Relaxed surfaces of Zr8C4N3 (R-3m)

Miller indices refer to the conventional cell with roughly a = 6.6 Å, c = 16.1 Å. A slab's termination, or an adsorbate's site, needn't be the most stable one. Unless it was free, the lattice is the bulk crystal's, which may come from another functional.

A (01-12) slab with N4Zr8 beyond the crystal's formula (C16N16Zr40), relaxed in r2SCAN:
72
Lattice="6.5946 0 0 0 13.1681 0 0 0 24.4333" pbc="T T F"
N 1.655 1.708 7.539
N 4.94 1.708 7.539
N 1.643 8.122 7.507
N 4.951 8.122 7.507
C 1.64 11.539 7.523
C 4.955 11.539 7.523
Zr 3.297 3.134 7.616
Zr 0 6.765 7.566
Zr 3.297 9.905 7.644
Zr 0 13.126 7.588
Zr 0 3.164 7.68
Zr 3.297 6.697 7.699
Zr 0 9.943 7.66
Zr 3.297 13.11 7.694
N 3.297 6.553 9.843
Zr 1.683 1.671 9.921
Zr 4.912 1.671 9.921
C 0 3.287 9.866
C 3.297 3.266 9.886
Zr 1.682 8.257 9.912
Zr 4.913 8.257 9.912
C 0 9.883 9.869
C 3.297 9.872 9.888
Zr 1.689 11.466 9.93
Zr 4.906 11.466 9.93
N 3.297 13.142 9.857
Zr 1.684 4.886 9.956
Zr 4.911 4.886 9.956
Zr 3.297 3.257 12.133
Zr 3.297 9.846 12.144
C 1.653 1.616 12.226
C 4.942 1.616 12.226
Zr 0 3.237 12.207
N 1.649 4.912 12.217
N 4.946 4.912 12.217
Zr 3.297 6.586 12.226
C 1.644 8.208 12.207
C 4.95 8.208 12.207
Zr 0 9.834 12.198
N 1.649 11.496 12.217
N 4.946 11.496 12.217
Zr 3.297 13.158 12.235
Zr 0 6.567 12.3
Zr 0 13.145 12.29
Zr 1.616 1.567 14.521
Zr 4.979 1.567 14.521
Zr 1.614 4.938 14.477
Zr 4.981 4.938 14.477
C 0 6.557 14.548
Zr 1.615 8.152 14.512
Zr 4.98 8.152 14.512
Zr 1.609 11.526 14.503
Zr 4.986 11.526 14.503
C 0 13.12 14.545
N 0 3.27 14.591
C 3.297 6.537 14.568
N 0 9.85 14.577
C 3.297 13.108 14.564
Zr 0 3.127 16.734
Zr 0 9.882 16.739
Zr 0 6.689 16.817
Zr 3.297 6.659 16.754
Zr 3.297 9.866 16.845
Zr 3.297 13.049 16.773
Zr 0 13.087 16.79
N 1.654 1.702 16.926
N 4.941 1.702 16.926
Zr 3.297 3.058 16.867
N 1.643 8.115 16.894
N 4.952 8.115 16.894
C 1.657 11.453 16.911
C 4.937 11.453 16.911

A (01-12) slab with C2N4Zr8 beyond the crystal's formula (C18N16Zr40), relaxed in r2SCAN:
74
Lattice="6.5946 0 0 0 13.1681 0 0 0 24.4333" pbc="T T F"
N 4.941 1.669 7.523
C 1.633 4.95 7.502
Zr 0.102 6.692 7.54
N 4.974 8.128 7.53
N 1.661 8.155 7.522
C 1.642 11.537 7.519
C 4.957 11.533 7.531
N 1.649 1.686 7.565
Zr 3.228 3.197 7.634
Zr 3.308 9.892 7.64
Zr 6.584 13.135 7.57
Zr 0.068 3.211 7.677
Zr 3.249 6.646 7.702
Zr 6.592 9.915 7.661
Zr 3.311 13.128 7.686
N 3.308 6.566 9.845
N 3.298 13.145 9.845
Zr 1.687 1.668 9.927
Zr 4.911 1.674 9.906
C 3.295 3.271 9.882
C 6.589 3.281 9.864
Zr 1.685 4.886 9.897
Zr 1.692 8.261 9.924
Zr 4.919 8.251 9.905
C 0.005 9.873 9.862
C 3.305 9.866 9.88
Zr 1.692 11.466 9.927
Zr 4.908 11.464 9.923
Zr 4.909 4.88 9.973
Zr 3.283 3.26 12.141
Zr 3.303 9.849 12.143
C 1.65 1.615 12.224
C 4.943 1.618 12.219
Zr 0 3.241 12.207
N 1.649 4.912 12.217
N 4.946 4.912 12.217
Zr 3.297 6.582 12.226
C 1.647 8.209 12.21
C 4.949 8.205 12.215
Zr 0.002 9.833 12.202
N 1.649 11.496 12.217
N 4.946 11.496 12.217
Zr 3.296 13.158 12.231
Zr 0.014 6.564 12.293
Zr 6.589 13.143 12.29
Zr 1.605 1.562 14.509
Zr 4.973 1.573 14.529
Zr 1.612 4.937 14.536
Zr 4.982 4.943 14.46
Zr 4.981 8.15 14.527
Zr 1.611 8.156 14.507
Zr 1.605 11.525 14.506
Zr 4.984 11.528 14.51
N 6.584 3.258 14.589
C 3.303 6.543 14.569
C 0.002 6.553 14.551
N 0 9.846 14.588
C 3.292 13.119 14.571
C 6.586 13.126 14.553
Zr 0.048 3.178 16.731
Zr 6.581 9.863 16.747
Zr 0.069 6.627 16.799
Zr 3.229 6.613 16.756
Zr 3.3 13.077 16.773
Zr 6.584 13.099 16.793
N 1.636 1.669 16.912
N 4.918 1.695 16.904
Zr 3.195 3.132 16.893
C 1.664 4.874 16.932
N 1.649 8.138 16.868
N 4.951 8.155 16.911
Zr 3.308 9.857 16.863
C 1.655 11.455 16.915
C 4.935 11.458 16.902

A (01-12) slab with C2N2Zr4 beyond the crystal's formula (C10N8Zr20), relaxed in r2SCAN:
38
Lattice="6.5841 0 0 0 6.5946 0 0 0 24.4333" pbc="T T F"
Zr 0.017 0 7.534
C 1.637 1.642 7.542
C 1.637 4.953 7.542
N 4.97 1.641 7.565
Zr 3.303 3.297 7.64
N 4.97 4.954 7.565
Zr 3.299 0 7.667
Zr 0.025 3.297 7.681
N 0.023 3.297 9.827
C 3.308 0 9.854
Zr 1.705 1.686 9.923
Zr 4.917 1.686 9.912
C 3.313 3.297 9.874
Zr 1.705 4.909 9.923
Zr 4.917 4.909 9.912
Zr 3.341 0 12.206
N 1.672 1.649 12.217
C 4.964 1.649 12.217
Zr 0.003 3.297 12.227
Zr 3.321 3.297 12.15
N 1.672 4.946 12.217
C 4.964 4.946 12.217
Zr 0.024 0 12.283
Zr 1.64 1.612 14.51
Zr 5.011 1.612 14.521
Zr 1.64 4.983 14.51
Zr 5.011 4.983 14.521
C 0.032 0 14.56
N 3.322 0 14.607
C 0.037 3.297 14.58
Zr 0.042 0 16.793
Zr 3.32 0 16.753
Zr 0.045 3.297 16.766
C 1.707 1.655 16.891
N 4.959 1.657 16.868
Zr 3.327 3.297 16.899
C 1.707 4.939 16.891
N 4.959 4.938 16.868

A (01-12) slab with C2N2Zr8 beyond the crystal's formula (C18N14Zr40), relaxed in r2SCAN:
72
Lattice="6.5946 0 0 0 13.1681 0 0 0 24.3226" pbc="T T F"
N 3.297 0.043 7.512
C 3.297 3.302 7.486
N 3.297 6.525 7.512
C 0 9.893 7.497
C 3.297 9.888 7.527
Zr 1.758 1.639 7.596
Zr 4.837 1.639 7.596
Zr 1.758 4.944 7.63
Zr 4.837 4.944 7.63
Zr 1.693 8.291 7.609
Zr 4.901 8.291 7.609
Zr 1.694 11.464 7.643
Zr 4.901 11.464 7.643
C 1.639 1.643 9.82
C 4.956 1.643 9.82
Zr 3.297 3.286 9.81
N 1.641 4.939 9.804
N 4.954 4.939 9.804
C 1.647 8.232 9.833
C 4.948 8.232 9.833
Zr 3.297 9.867 9.844
N 1.649 11.511 9.812
N 4.946 11.511 9.812
Zr 0 0.011 9.874
Zr 3.297 0.019 9.89
Zr 0 3.264 9.926
Zr 0 6.585 9.875
Zr 3.297 6.606 9.891
Zr 0 9.847 9.88
N 0 3.282 12.144
Zr 1.614 1.594 12.157
Zr 4.981 1.594 12.157
Zr 1.614 4.969 12.152
Zr 4.98 4.969 12.152
C 0 6.574 12.161
C 3.297 6.574 12.161
Zr 1.614 8.178 12.171
Zr 4.98 8.178 12.171
N 0 9.865 12.179
Zr 1.614 11.553 12.166
Zr 4.981 11.553 12.166
C 0 13.158 12.161
C 3.297 13.158 12.161
Zr 0 3.3 14.443
Zr 3.297 6.542 14.431
Zr 0 6.562 14.447
Zr 0 9.883 14.397
Zr 0 13.136 14.448
Zr 3.297 13.128 14.432
N 1.649 1.636 14.51
N 4.946 1.636 14.51
Zr 3.297 3.28 14.478
C 1.647 4.915 14.489
C 4.948 4.915 14.489
N 1.641 8.208 14.519
N 4.954 8.208 14.519
Zr 3.297 9.861 14.513
C 1.639 11.504 14.503
C 4.956 11.504 14.503
Zr 1.694 1.683 16.679
Zr 4.901 1.683 16.679
Zr 1.693 4.856 16.714
Zr 4.901 4.856 16.714
Zr 1.758 8.203 16.693
Zr 4.837 8.203 16.693
Zr 1.758 11.508 16.727
Zr 4.837 11.508 16.727
C 0 3.254 16.825
C 3.297 3.259 16.795
N 3.297 6.622 16.811
C 3.297 9.845 16.836
N 3.297 13.104 16.81

A (01-12) slab with NZr4 beyond the crystal's formula (C8N7Zr20), relaxed in r2SCAN:
35
Lattice="6.5841 0 0 0 6.5946 0 0 0 24.3226" pbc="T T F"
N 0.004 3.297 7.523
C 3.281 3.297 7.482
Zr 1.635 1.755 7.637
Zr 4.946 1.755 7.6
Zr 1.635 4.839 7.637
Zr 4.946 4.84 7.6
N 1.651 1.64 9.807
C 4.936 1.639 9.823
Zr 3.299 3.297 9.812
N 1.651 4.954 9.807
C 4.936 4.956 9.823
Zr 3.321 0 9.937
Zr 6.579 0 9.875
Zr 6.565 3.297 9.902
C 0.011 0 12.161
N 3.303 0 12.161
Zr 1.612 1.618 12.16
Zr 4.993 1.618 12.163
C 0.011 3.297 12.161
Zr 1.612 4.977 12.16
Zr 4.993 4.977 12.163
Zr 0.026 0 14.448
Zr 3.285 0 14.386
Zr 0.04 3.297 14.42
C 1.669 1.639 14.5
N 4.954 1.64 14.516
Zr 3.306 3.297 14.51
C 1.669 4.956 14.5
N 4.954 4.954 14.516
Zr 1.659 1.755 16.722
Zr 4.97 1.755 16.685
Zr 1.659 4.84 16.722
Zr 4.97 4.839 16.685
N 0.017 3.297 16.8
C 3.324 3.297 16.841

A (01-12) slab with C2NZr4 beyond the crystal's formula (C10N7Zr20), relaxed in r2SCAN:
37
Lattice="6.5841 0 0 0 6.5946 0 0 0 24.3226" pbc="T T F"
C 3.275 0 7.489
N 0.011 3.297 7.502
C 3.28 3.297 7.539
Zr 1.698 1.702 7.639
Zr 4.887 1.703 7.608
Zr 1.698 4.893 7.639
Zr 4.887 4.891 7.608
C 4.941 1.648 9.828
N 1.653 1.652 9.804
N 1.653 4.943 9.804
C 4.941 4.947 9.828
Zr 3.321 0 9.863
Zr 6.577 0 9.874
Zr 3.302 3.297 9.85
Zr 6.562 3.297 9.88
C 0.011 0 12.161
N 3.303 0 12.161
Zr 1.619 1.607 12.159
Zr 4.987 1.607 12.164
C 0.011 3.297 12.161
Zr 1.619 4.988 12.159
Zr 4.987 4.988 12.164
Zr 0.028 0 14.448
Zr 0.043 3.297 14.443
Zr 3.284 0 14.459
C 1.664 1.648 14.495
N 4.952 1.652 14.519
Zr 3.303 3.297 14.472
C 1.664 4.947 14.495
N 4.952 4.943 14.519
Zr 1.719 1.703 16.714
Zr 4.908 1.702 16.683
Zr 1.719 4.891 16.714
Zr 4.908 4.893 16.683
C 3.33 0 16.834
N 0.01 3.297 16.821
C 3.325 3.297 16.784
